Relaxed structures: amorphous As27Ge18Ga11S44

A learned potential made each cell by melting and quenching, and set its density. DFT then relaxed only the atoms.

A cell of the glass (As21Ga9Ge14S35), relaxed in r2SCAN-D3:
79
Lattice="12.583 0 0 0 12.583 0 0 0 12.583" pbc="T T T"
S 7.375 7.413 0.091
S 1.56 1.43 0.266
As 12.158 10.348 0.323
Ga 3.746 0.779 0.354
Ge 8.963 11.628 0.389
S 3.754 11.165 0.955
S 12.519 6.978 1.123
S 11.012 12.175 1.094
Ga 2.191 6.914 1.377
S 7.372 10.762 1.671
Ge 1.646 10.971 1.676
S 10.248 2.725 1.854
As 9.981 5.023 2.055
Ga 7.737 8.569 2.101
S 4.345 2.011 2.328
Ga 1.945 2.194 2.504
S 9.802 7.949 2.626
As 0.837 4.315 2.802
As 2.975 5.389 3.012
S 1.623 9.118 3.018
As 7.841 4.41 3.231
S 1.35 12.574 3.309
S 6.021 8.288 3.61
As 9.126 2.362 3.756
As 5.232 0.573 3.85
S 10.595 10.99 4.349
Ge 3.145 11.982 4.599
Ga 10.161 8.787 4.68
As 3.077 9.46 4.75
Ge 6.908 10.335 4.794
S 0.132 4.283 5.03
S 8.237 5.306 5.235
Ga 6.876 7.062 5.392
As 5.079 2.519 5.507
Ge 10.81 3.242 5.482
S 2.878 2.553 5.831
S 11.56 7.472 5.989
S 8.299 8.826 6.053
S 11.733 1.087 6.199
Ge 10.253 11.964 6.271
S 8.235 0.302 6.532
As 2.311 0.498 6.625
S 5.051 6.907 6.67
As 1.751 10.037 6.854
As 5.52 10.53 7.094
S 5.637 1.829 7.611
S 10.4 3.891 7.602
Ge 0.457 8.154 7.865
S 10.993 10.576 7.889
Ge 4.367 12.568 7.855
Ge 10.47 8.094 8.029
As 5.317 5.333 8.287
As 3.68 9.375 8.305
Ga 11.513 2.091 8.352
S 1.875 6.467 8.416
Ge 7.914 0.066 8.801
As 7.241 10.211 8.868
As 7.573 6.005 9.044
S 0.927 1.772 9.241
S 9.975 0.862 9.677
As 3.65 11.349 9.87
As 5.545 7.093 9.994
Ga 10.866 11.387 10.071
Ge 1.822 6.33 10.669
As 5.821 10.6 10.824
As 7.506 4.386 10.936
S 0.326 11.069 10.901
Ge 6.541 0.382 10.965
S 10.349 6.968 11.043
Ga 1.108 2.965 11.135
S 2.85 4.415 11.083
S 4.806 1.74 11.191
S 9.254 10.269 11.244
S 11.701 3.878 11.691
Ge 12.241 6.032 11.744
S 2.92 7.847 11.921
As 5.719 5.767 12.091
Ge 8.989 5.757 12.376
S 7.958 1.011 12.564

A cell of the glass (As21Ga9Ge14S34), relaxed in r2SCAN-D3:
78
Lattice="12.527 0 0 0 12.527 0 0 0 12.527" pbc="T T T"
As 4.653 7.658 0.37
Ga 2.072 5.36 0.502
S 1.295 7.667 0.601
S 10.831 5.844 0.695
S 5.272 11.07 0.654
S 11.265 9.602 0.794
S 2.602 1.757 1.273
S 9.789 2.569 1.335
As 7.775 8.089 1.285
Ge 11.79 7.579 1.649
As 6.469 0.107 1.662
S 8.438 11.476 1.739
Ge 8.834 5.889 1.765
Ge 7.605 3.576 1.911
Ge 3.486 11.263 2.304
Ge 9.731 0.605 2.496
Ge 0.603 2.67 2.509
As 5.82 7.256 2.566
S 11.876 0.063 2.652
S 1.555 5.136 2.733
As 4.869 9.264 3.66
As 5.128 0.093 3.874
S 9.208 6.452 3.98
Ge 11.107 7.636 4.032
S 8.625 1.143 4.347
S 1.401 10.055 4.273
S 10.28 9.692 4.376
Ga 11.97 11.18 4.449
S 1.878 2.083 4.54
Ga 2.749 4.244 4.464
S 11.306 3.634 4.74
S 4.963 4.149 4.734
As 6.346 10.814 4.87
Ge 9.062 3.485 5.201
As 3.456 7.93 5.183
Ga 0.01 2.214 5.957
Ge 12.311 6.87 6.098
S 1.521 5.298 6.188
S 11.875 0.012 6.303
As 2.473 9.945 6.255
Ge 9.426 12.399 6.373
Ga 5.537 5.032 6.692
S 4.713 7.242 6.995
S 8.195 8.794 7.104
S 9.277 2.15 7.36
S 7.586 5.17 7.518
S 10.784 6.119 7.487
Ge 0.831 8.559 7.494
As 5.6 11.141 7.507
As 3.421 2.107 7.847
As 5.824 1.099 7.926
Ga 2.855 6.022 7.898
S 0.47 2.801 8.108
Ga 10.01 8.113 8.295
S 11.712 9.734 8.302
As 7.87 10.592 8.367
S 4.189 4.196 8.541
Ge 7.681 3.326 8.877
Ga 10.985 2.384 8.986
S 1.793 7.434 9.232
As 2.247 11.534 9.549
As 10.889 0.11 9.838
As 4.578 10.637 9.804
As 3.187 1.188 10.138
S 9.742 3.885 10.208
As 5.566 0.359 10.347
S 9.481 8.118 10.491
S 8.877 0.311 10.873
Ge 7.93 9.722 10.909
As 0.009 9.024 11.531
S 0.802 4.085 11.631
Ga 8.783 2.407 11.712
S 6.684 7.544 11.838
As 12.245 0.305 11.878
Ge 1.526 2.017 11.906
As 1.462 11.084 11.877
S 6.818 3.291 12.267
S 4.193 5.517 12.388

A cell of the glass (As22Ga8Ge15S35), relaxed in r2SCAN-D3:
80
Lattice="12.6385 0 0 0 12.6385 0 0 0 12.6385" pbc="T T T"
S 0.933 2.682 0.075
S 7.365 3.416 0.085
As 6.212 11.505 0.469
Ge 7.644 5.595 0.605
As 4.492 7.842 0.574
Ga 3.077 2.632 0.851
As 4.282 10.178 1.308
S 10.072 1.577 1.476
S 0.92 8.946 1.457
Ga 12.538 10.921 1.575
S 10.181 10.987 1.663
As 9.878 5.602 1.774
As 10.073 8.658 1.762
S 3.393 4.533 2.046
Ge 1.292 5.231 2.038
Ge 7.528 8.833 1.975
As 6.103 6.81 2.095
S 3.405 0.817 2.156
As 6.192 10.746 2.811
Ge 10.363 3.328 2.853
As 0.153 3.317 3.225
S 0.416 11.986 3.528
As 9.122 11.722 3.713
Ge 1.942 1.294 3.808
S 11.087 8.568 3.777
As 1.143 6.82 4.002
As 2.316 10.819 4.126
S 3.36 7.19 4.339
S 9.038 3.037 4.733
S 7.979 7.865 4.741
Ge 9.442 9.601 4.852
Ge 0.81 4.642 5.193
S 6.173 5.16 5.563
S 2.735 3.658 5.72
Ga 3.982 5.502 5.88
As 10.512 6.096 5.961
S 5.211 9.873 6.056
As 5.97 0.846 6.152
Ge 9.5 1.403 6.197
As 1.33 10.058 6.218
As 2.423 12.245 6.217
S 7.968 12.372 6.205
S 11.509 0.593 6.35
Ga 3.294 8.643 6.293
As 6.845 7.041 6.608
S 12.03 4.686 6.952
S 10.206 9.649 7.072
As 4.613 11.633 7.292
As 11.598 7.832 7.403
S 3.02 6.769 7.614
As 8.758 5.983 7.733
S 8.878 2.523 8.222
Ge 6.596 1.949 8.326
Ga 11.74 0.405 8.593
As 9.505 8.102 8.728
S 5.845 3.955 8.89
S 2.325 3.231 9.112
S 0.627 11.423 9.128
S 5.512 8.609 9.416
S 11.856 2.309 9.736
S 9.912 11.917 9.656
Ga 3.718 7.307 9.778
S 6.814 0.537 10.029
Ge 8.96 1.263 10.3
Ge 4.13 3.652 10.299
Ge 1.271 1.919 10.61
S 2.178 8.77 10.641
Ga 11.739 10.874 10.779
Ge 2.062 12.186 10.995
S 11.269 8.767 11.216
S 3.952 5.607 11.285
S 7.875 6.621 11.301
Ga 6.191 8.164 11.478
S 4.461 2.074 11.793
Ge 0.62 7.983 12.047
As 10.752 5.194 12.181
Ge 9.527 2.906 12.339
As 0.633 5.421 12.27
S 7.591 9.803 12.389
S 0.013 12.213 12.352

A cell of the glass (As21Ga9Ge14S35), relaxed in r2SCAN-D3:
79
Lattice="12.583 0 0 0 12.583 0 0 0 12.583" pbc="T T T"
S 8.574 7.693 0.276
S 5.748 5.468 0.421
Ga 11.386 3.771 0.611
As 11.65 12.512 0.6
Ge 5.065 2.331 0.714
S 5.092 8.974 0.707
As 10.81 10.163 0.658
Ge 5.827 11.168 0.998
As 0.566 9.581 1.074
S 9.233 4.004 1.345
Ge 0.129 7.195 1.417
Ga 2.272 3.839 1.602
As 2.397 6.345 1.566
S 0.185 3.318 2.257
S 3.891 2.647 2.647
As 8.527 9.886 2.786
As 7.468 0.951 3.242
Ge 9.379 5.156 3.177
S 11.187 6.725 3.182
As 5.571 11.952 3.31
S 7.346 5.996 3.485
As 9.469 12.066 3.469
S 3.294 9.891 3.643
As 4.957 8.375 3.657
Ga 10.23 8.685 4.11
As 6.674 10.068 4.405
S 12.185 9.913 4.627
S 10.122 4.181 5.001
S 1.707 6.776 5.039
Ga 1.743 8.976 4.973
S 2.627 0.9 5.347
As 6.718 1.661 5.494
Ga 7.297 6.752 5.605
S 0.595 3.871 5.716
S 4.269 4.144 5.937
As 9.636 11.692 5.864
Ge 11.213 1.157 5.976
S 5.238 7.705 6.023
S 9.151 8.039 6.094
Ga 8.469 3.2 6.177
Ge 2.497 2.92 6.377
Ga 3.438 6.199 6.369
As 7.482 12.3 6.783
S 1.97 9.985 7.086
Ge 12.004 10.067 7.067
Ge 2.093 12.279 7.14
S 7.674 5.24 7.359
S 12.456 12.433 7.61
Ge 10.076 6.395 7.657
Ge 4.997 11.005 7.724
S 9.943 2.338 7.758
As 0.114 4.16 7.913
S 1.901 2.884 8.546
As 0.707 6.603 8.496
S 2.931 6.723 8.535
S 3.584 0.034 8.72
Ge 8.7 0.667 8.717
S 9.8 7.968 9.298
S 5.055 4.133 9.632
Ge 6.872 5.36 9.61
S 6.215 10.523 9.551
S 7.12 1.634 9.956
S 6.243 7.466 10.01
As 9.99 11.927 10.391
S 8.699 4.613 10.556
As 0.852 5.457 10.739
As 12.482 12.041 10.88
Ga 6.331 12.311 10.876
Ga 9.472 6.686 11.06
S 11.452 2.618 11.269
As 12.274 9.556 11.343
Ge 4.143 5.037 11.477
As 2.592 6.929 11.702
As 9.801 1.173 12.031
S 3.071 3.145 12.052
S 11.666 6.079 12.153
Ge 6.469 7.485 12.277
S 4.485 12.501 12.331
S 7.724 11.489 12.531

A cell of the glass (As21Ga9Ge14S35), relaxed in r2SCAN-D3:
79
Lattice="12.583 0 0 0 12.583 0 0 0 12.583" pbc="T T T"
Ge 6.815 0.185 0.18
As 10.274 1.988 0.182
S 5.965 10.74 0.243
Ge 2.948 12.178 0.296
S 4.166 1.497 0.435
Ge 2.494 3.037 0.445
As 7.296 7.159 0.631
S 0.353 9.331 0.828
Ga 12.446 0.901 0.978
As 9.388 5.919 0.996
S 3.523 4.841 1.177
S 0.004 6.066 1.442
Ga 2.513 9.272 1.643
Ga 9.91 10.834 1.568
S 1.127 2.384 2.083
S 8.022 12.126 2.13
Ge 9.051 1.581 2.286
S 7.189 2.769 2.275
S 2.937 11.353 2.337
Ga 11.885 8.117 2.525
Ga 2.037 5.945 2.551
S 9.757 8.871 2.596
S 11.605 12.091 2.637
As 6.103 6.317 2.692
Ge 8.022 4.808 2.77
S 3.166 7.775 3.097
Ge 3.336 3.063 4.116
As 10.291 0.79 4.233
As 7.153 7.644 4.548
S 0.229 7.978 4.521
S 5.75 0.332 4.554
As 12.085 2.43 4.619
S 1.908 4.847 4.648
S 5.481 9.109 4.933
S 5.52 4.032 4.979
As 8.95 4.735 5.118
Ge 0.864 0.439 5.687
Ge 6.443 2.077 5.701
S 8.647 2.555 5.654
Ge 11.018 8.142 5.935
Ga 6.266 11.05 5.856
S 2.727 1.827 6.1
As 6.847 5.613 6.172
S 8.475 11.093 6.34
S 11.803 10.367 6.612
As 11.45 3.291 6.847
Ga 0.777 4.868 6.854
As 3.181 9.524 7.464
Ga 4.111 0.905 7.663
S 12.428 6.87 7.673
S 4.757 11.257 7.682
S 6.1 1.91 7.857
As 0.073 1.548 7.991
S 2.502 4.515 8.296
S 8.817 6.948 8.321
As 4.803 7.746 8.299
As 8.629 10.711 8.529
As 11.207 10.291 8.701
As 9.062 0.575 8.981
Ga 10.824 6.345 9.278
Ge 1.792 2.717 9.37
S 2.006 9.783 9.411
As 11.421 0.136 9.54
As 6.16 9.137 9.532
S 3.221 1.088 9.703
S 10.745 4.177 10.022
As 7.882 7.533 10.288
Ge 2.58 7.67 10.328
S 7.29 3.853 11.116
S 10.983 7.651 11.155
As 6.284 5.849 11.305
As 4.256 10.713 11.299
Ge 9.092 0.303 11.409
S 1.068 3.495 11.36
Ge 9.398 4.194 11.81
S 9.911 10.871 11.892
S 0.941 12.434 11.928
Ge 0.44 7.408 12.052
S 3.738 8.701 12.229

A cell of the glass (As22Ga8Ge14S35), relaxed in r2SCAN-D3:
79
Lattice="12.587 0 0 0 12.587 0 0 0 12.587" pbc="T T T"
Ga 0.638 4.427 0.039
As 4.889 2.593 0.549
As 10.51 8.338 0.528
Ge 11.175 1.756 0.723
As 4.264 0.171 0.949
S 11.247 3.934 1.004
As 0.285 8.259 1.233
S 9.778 10.354 1.162
S 6.922 2.805 1.519
S 2.174 5.365 1.505
S 3.51 9.471 1.465
Ge 5.74 9.906 1.766
S 6.232 12.094 1.767
S 11.082 0.661 2.625
As 11.076 7.178 2.639
Ge 4.408 7.258 2.703
As 0.204 10.289 2.693
S 2.147 1.885 2.988
Ge 2.289 4.067 3.28
S 6.199 8.719 3.493
Ge 2.453 9.721 3.496
Ga 6.476 3.378 3.594
Ga 0.095 1.559 3.938
S 8.336 11.366 4.023
S 4.491 4.563 4.168
As 11.654 8.85 4.318
S 2.889 7.762 4.433
S 8.205 4.498 4.467
S 3.549 11.438 4.487
S 11.792 3.516 4.705
Ge 9.522 9.793 5.047
S 8.565 7.667 5.142
As 0.939 4.781 5.223
S 6.111 1.775 5.334
S 0.125 12.52 5.621
Ga 7.617 12.544 5.79
Ga 8.001 3.091 6.13
Ge 2.099 11.728 6.141
Ge 4.335 3.711 6.412
S 9.319 1.307 6.618
As 2.025 3.067 6.67
Ge 9.365 7.181 7.15
S 1.7 9.745 7.137
As 10.244 10.682 7.245
S 6.439 11.32 7.321
As 5.384 8.288 7.528
As 4.301 5.992 7.825
As 11.256 8.522 7.799
S 3.172 0.026 7.936
S 10.258 5.23 7.86
S 2.165 6.505 8.034
Ge 8.125 10.304 8.346
As 7.66 3.818 8.533
As 7.558 7.844 8.733
As 5.369 2.813 8.775
As 1.752 4.35 8.815
Ge 2.558 10.7 8.967
Ge 9.028 1.635 9.205
As 12.521 0.827 9.418
S 11.112 2.599 9.372
S 4.472 9.233 9.466
As 4.086 4.574 9.851
S 10.472 8.295 9.945
Ga 10.783 5.997 10.049
As 11.461 11.245 9.964
As 7.246 5.601 10.216
S 7.946 11.31 10.34
S 0.239 6.011 11.016
As 0.903 10.266 10.988
Ga 5.932 10.395 10.98
Ge 6.083 1.571 11.107
S 4.579 12.265 11.211
S 9.009 5.416 11.432
Ge 0.425 1.139 11.765
S 1.947 2.733 11.795
Ga 9.917 11.541 11.87
S 9.302 1.108 12.227
S 6.413 8.86 12.497
S 1.407 11.801 12.501
